Relaxed structures from a DFT study of the ligand transfer F* + SiCl2(CH3)2 → Cl* + SiFCl(CH3)2, which hands Cl to a top Hf atom (originally bonded to 5 F and 1 O) on amorphous HfO2 with 6.7 F per nm²

They can include metastable forms and reference structures, such as a clean host or a free molecule. Learned potentials proposed many of the starting structures, and made any amorphous part.

A slab (C2Cl2F8H12Hf28O55Si), relaxed in r2SCAN+rVV10 with the first 49 atoms held:
108
Lattice="11.0452 0 0 -0.3012 10.8186 0 0 0 30" pbc="T T F"
H 3.936 6.808 6
O 4.147 7.473 6.655
H 0.503 1.544 7.021
H 2.618 3.776 7.005
O 1.034 0.885 7.479
O 1.971 3.436 7.627
H 6.892 8.544 7.691
O 1.544 9.102 7.87
O 9.528 8.735 8.066
Hf 3.057 7.979 8.209
H 4.377 10.627 8.22
O 2.018 6.307 8.3
O 4.565 9.685 8.312
O 6.901 8.257 8.61
Hf -0.088 9.996 8.559
O 10.165 4.413 8.75
Hf 2.333 1.742 8.914
O 4.261 1.958 8.916
Hf 1.026 4.792 8.981
H 6.879 6.044 8.958
O 9.872 0.572 9.287
O 6.962 5.309 9.578
O 7.571 2.533 9.751
Hf 8.725 8.243 9.782
O 1.72 0.124 9.932
Hf 5.617 9.168 10.042
O 1.548 3.061 10.13
Hf 8.717 4.309 10.109
O 3.958 7.954 10.117
Hf 5.618 2.347 10.356
O 9.403 6.454 10.389
O 10.53 9.066 10.431
O 5.564 0.263 10.567
Hf 8.797 1.012 10.78
O 7.66 9.826 10.836
O 0.983 5.385 10.872
O 5.046 4.194 10.951
O 6.887 7.56 10.973
O 9.74 2.813 11.216
Hf 6.206 5.764 11.69
O 1.466 8.172 11.661
Hf 0.733 10.249 11.7
Hf -0.152 6.857 11.828
Hf 0.517 3.438 11.92
O 7.726 4.499 11.956
O 4.279 2.079 12.061
O 6.846 1.814 12.203
Hf 3.387 7.977 12.179
O 5.192 9.052 12.168
O 9.962 0.18 12.248
O 0.985 1.5 12.355
O 4.179 6.146 12.361
O 10.298 5.042 12.613
O 2.766 10.185 12.581
Hf 5.181 0.326 12.651
Hf 4.036 3.958 12.816
O 9.403 8.117 12.821
Hf 7.385 8.712 12.76
O 2.048 4.099 13.191
O 6.859 6.837 13.39
Hf 7.391 3.187 13.603
O 6.699 10.458 13.571
O 5.775 4.405 13.655
O 0.411 9.885 13.729
O 0.403 6.851 13.938
Hf 10.728 1.06 13.982
O 2.972 8.086 14.24
O 8.792 1.771 14.286
O -0.045 3.139 14.252
O 4.42 0.145 14.532
O 3.797 2.738 14.547
Hf 10.303 5.123 14.599
Hf 2.226 10.103 14.736
O 8.316 4.726 14.755
Hf 10.114 8.604 14.773
O 7.869 8.642 14.926
O 1.52 1.171 15.039
O 6.418 1.939 15.001
Hf 1.917 3.294 15.125
Hf 7.791 0.28 15.242
Hf 7.492 6.594 15.245
O 9.515 10.515 15.321
O 3.314 5.166 15.39
Hf 1.905 6.853 15.409
O 9.488 6.805 15.627
F 5.478 7.113 15.776
Hf 4.635 1.595 15.921
O 0.852 5.016 15.85
O 0.949 8.607 15.876
F 3.338 0.004 16.638
F 6.254 0.154 16.667
F 5.203 3.509 16.815
Hf 4.637 5.492 16.785
F 2.857 2.624 16.878
F 6.779 5.546 16.918
F 3.173 7.053 17.062
H 0.614 0.254 17.237
Cl 8.785 1.867 17.526
Cl 8.501 9.436 18.211
C 0.458 0.362 18.311
H 0.949 1.284 18.631
F 4.237 5.292 18.632
Si 9.718 0.402 18.721
H 0.643 10.338 18.806
C 9.275 0.801 20.465
H 8.194 0.823 20.599
H 9.681 1.776 20.741
H 9.694 0.05 21.137

A slab (C2Cl2F8H12Hf28O55Si), relaxed in r2SCAN+rVV10 with the first 49 atoms held:
108
Lattice="11.0452 0 0 -0.3012 10.8186 0 0 0 30" pbc="T T F"
H 3.936 6.808 6
O 4.147 7.473 6.655
H 0.503 1.544 7.021
H 2.618 3.776 7.005
O 1.034 0.885 7.479
O 1.971 3.436 7.627
H 6.892 8.544 7.691
O 1.544 9.102 7.87
O 9.528 8.735 8.066
Hf 3.057 7.979 8.209
H 4.377 10.627 8.22
O 2.018 6.307 8.3
O 4.565 9.685 8.312
O 6.901 8.257 8.61
Hf -0.088 9.996 8.559
O 10.165 4.413 8.75
Hf 2.333 1.742 8.914
O 4.261 1.958 8.916
Hf 1.026 4.792 8.981
H 6.879 6.044 8.958
O 9.872 0.572 9.287
O 6.962 5.309 9.578
O 7.571 2.533 9.751
Hf 8.725 8.243 9.782
O 1.72 0.124 9.932
Hf 5.617 9.168 10.042
O 1.548 3.061 10.13
Hf 8.717 4.309 10.109
O 3.958 7.954 10.117
Hf 5.618 2.347 10.356
O 9.403 6.454 10.389
O 10.53 9.066 10.431
O 5.564 0.263 10.567
Hf 8.797 1.012 10.78
O 7.66 9.826 10.836
O 0.983 5.385 10.872
O 5.046 4.194 10.951
O 6.887 7.56 10.973
O 9.74 2.813 11.216
Hf 6.206 5.764 11.69
O 1.466 8.172 11.661
Hf 0.733 10.249 11.7
Hf -0.152 6.857 11.828
Hf 0.517 3.438 11.92
O 7.726 4.499 11.956
O 4.279 2.079 12.061
O 6.846 1.814 12.203
Hf 3.387 7.977 12.179
O 5.192 9.052 12.168
O 9.963 0.179 12.25
O 0.983 1.5 12.357
O 4.18 6.146 12.361
O 10.299 5.041 12.615
O 2.767 10.186 12.58
Hf 5.18 0.325 12.651
Hf 4.036 3.958 12.816
O 9.4 8.117 12.818
Hf 7.382 8.712 12.759
O 2.049 4.097 13.191
O 6.859 6.839 13.39
Hf 7.392 3.19 13.6
O 6.7 10.458 13.566
O 5.776 4.407 13.653
O 0.412 9.888 13.729
O 0.402 6.853 13.936
Hf 10.734 1.058 13.987
O 2.972 8.087 14.238
O 8.797 1.774 14.27
O -0.042 3.139 14.256
O 4.423 0.147 14.533
O 3.8 2.736 14.546
Hf 10.305 5.122 14.602
Hf 2.228 10.106 14.739
O 8.317 4.728 14.753
Hf 10.118 8.6 14.762
O 7.873 8.64 14.936
O 1.526 1.17 15.038
O 6.421 1.942 15.004
Hf 1.92 3.297 15.129
Hf 7.794 0.297 15.231
Hf 7.492 6.591 15.245
O 9.514 10.509 15.337
O 3.314 5.165 15.39
Hf 1.907 6.854 15.41
O 9.49 6.807 15.631
O 0.855 5.019 15.849
F 5.48 7.112 15.773
Hf 4.636 1.598 15.923
O 0.946 8.607 15.874
F 3.344 0.001 16.636
F 6.272 0.127 16.658
F 5.207 3.511 16.81
Hf 4.639 5.491 16.787
F 2.865 2.621 16.875
F 6.781 5.549 16.919
F 3.177 7.059 17.055
H 0.609 0.157 17.352
Cl 8.761 1.862 17.486
H 8.663 9.252 17.583
C 0.441 0.447 18.39
H 0.894 1.427 18.55
F 4.23 5.296 18.627
C 8.486 9.678 18.574
H 7.412 9.809 18.716
Si 9.693 0.459 18.774
H 0.655 10.545 19.03
H 8.851 8.962 19.314
Cl 9.353 1.184 20.657

A slab (C2Cl2F8H12Hf28O55Si), relaxed in r2SCAN+rVV10 with the first 49 atoms held:
108
Lattice="11.0452 0 0 -0.3012 10.8186 0 0 0 30" pbc="T T F"
H 3.936 6.808 6
O 4.147 7.473 6.655
H 0.503 1.544 7.021
H 2.618 3.776 7.005
O 1.034 0.885 7.479
O 1.971 3.436 7.627
H 6.892 8.544 7.691
O 1.544 9.102 7.87
O 9.528 8.735 8.066
Hf 3.057 7.979 8.209
H 4.377 10.627 8.22
O 2.018 6.307 8.3
O 4.565 9.685 8.312
O 6.901 8.257 8.61
Hf -0.088 9.996 8.559
O 10.165 4.413 8.75
Hf 2.333 1.742 8.914
O 4.261 1.958 8.916
Hf 1.026 4.792 8.981
H 6.879 6.044 8.958
O 9.872 0.572 9.287
O 6.962 5.309 9.578
O 7.571 2.533 9.751
Hf 8.725 8.243 9.782
O 1.72 0.124 9.932
Hf 5.617 9.168 10.042
O 1.548 3.061 10.13
Hf 8.717 4.309 10.109
O 3.958 7.954 10.117
Hf 5.618 2.347 10.356
O 9.403 6.454 10.389
O 10.53 9.066 10.431
O 5.564 0.263 10.567
Hf 8.797 1.012 10.78
O 7.66 9.826 10.836
O 0.983 5.385 10.872
O 5.046 4.194 10.951
O 6.887 7.56 10.973
O 9.74 2.813 11.216
Hf 6.206 5.764 11.69
O 1.466 8.172 11.661
Hf 0.733 10.249 11.7
Hf -0.152 6.857 11.828
Hf 0.517 3.438 11.92
O 7.726 4.499 11.956
O 4.279 2.079 12.061
O 6.846 1.814 12.203
Hf 3.387 7.977 12.179
O 5.192 9.052 12.168
O 9.97 0.176 12.245
O 0.986 1.501 12.358
O 4.179 6.146 12.359
O 10.3 5.041 12.616
O 2.769 10.188 12.585
Hf 5.178 0.325 12.652
Hf 4.038 3.959 12.815
O 9.403 8.118 12.822
Hf 7.384 8.71 12.76
O 2.051 4.099 13.189
O 6.859 6.838 13.39
Hf 7.394 3.191 13.597
O 6.701 10.456 13.566
O 5.776 4.408 13.651
O 0.414 9.889 13.733
O 0.404 6.849 13.938
Hf 10.735 1.057 13.985
O 8.797 1.769 14.248
O 2.974 8.087 14.239
O -0.04 3.138 14.255
O 4.431 0.141 14.54
O 3.803 2.735 14.548
Hf 10.303 5.121 14.603
O 8.316 4.731 14.749
Hf 2.229 10.106 14.743
Hf 10.117 8.603 14.77
O 7.872 8.639 14.934
O 1.529 1.173 15.039
O 6.424 1.944 14.998
Hf 1.922 3.298 15.122
Hf 7.8 0.295 15.224
Hf 7.492 6.592 15.246
O 9.51 10.513 15.336
O 3.314 5.164 15.385
Hf 1.907 6.855 15.408
O 9.491 6.806 15.631
F 5.478 7.111 15.772
Hf 4.644 1.601 15.923
O 0.854 5.014 15.857
O 0.95 8.605 15.873
F 3.348 0.014 16.642
F 6.315 0.157 16.677
F 5.204 3.509 16.811
Hf 4.636 5.49 16.785
F 2.85 2.631 16.879
F 6.777 5.544 16.916
F 3.176 7.055 17.055
H 0.894 0.694 17.38
Cl 8.827 2.159 17.359
H 10.514 10.282 17.976
C 0.32 0.364 18.249
H 0.519 3.71 18.368
F 4.207 5.277 18.621
Si 10.253 1.694 18.853
H 1.029 0.107 19.039
C 0.017 3.301 19.248
H 10.332 4.031 19.6
H 0.768 3.158 20.028
Cl 9.161 1.029 20.455
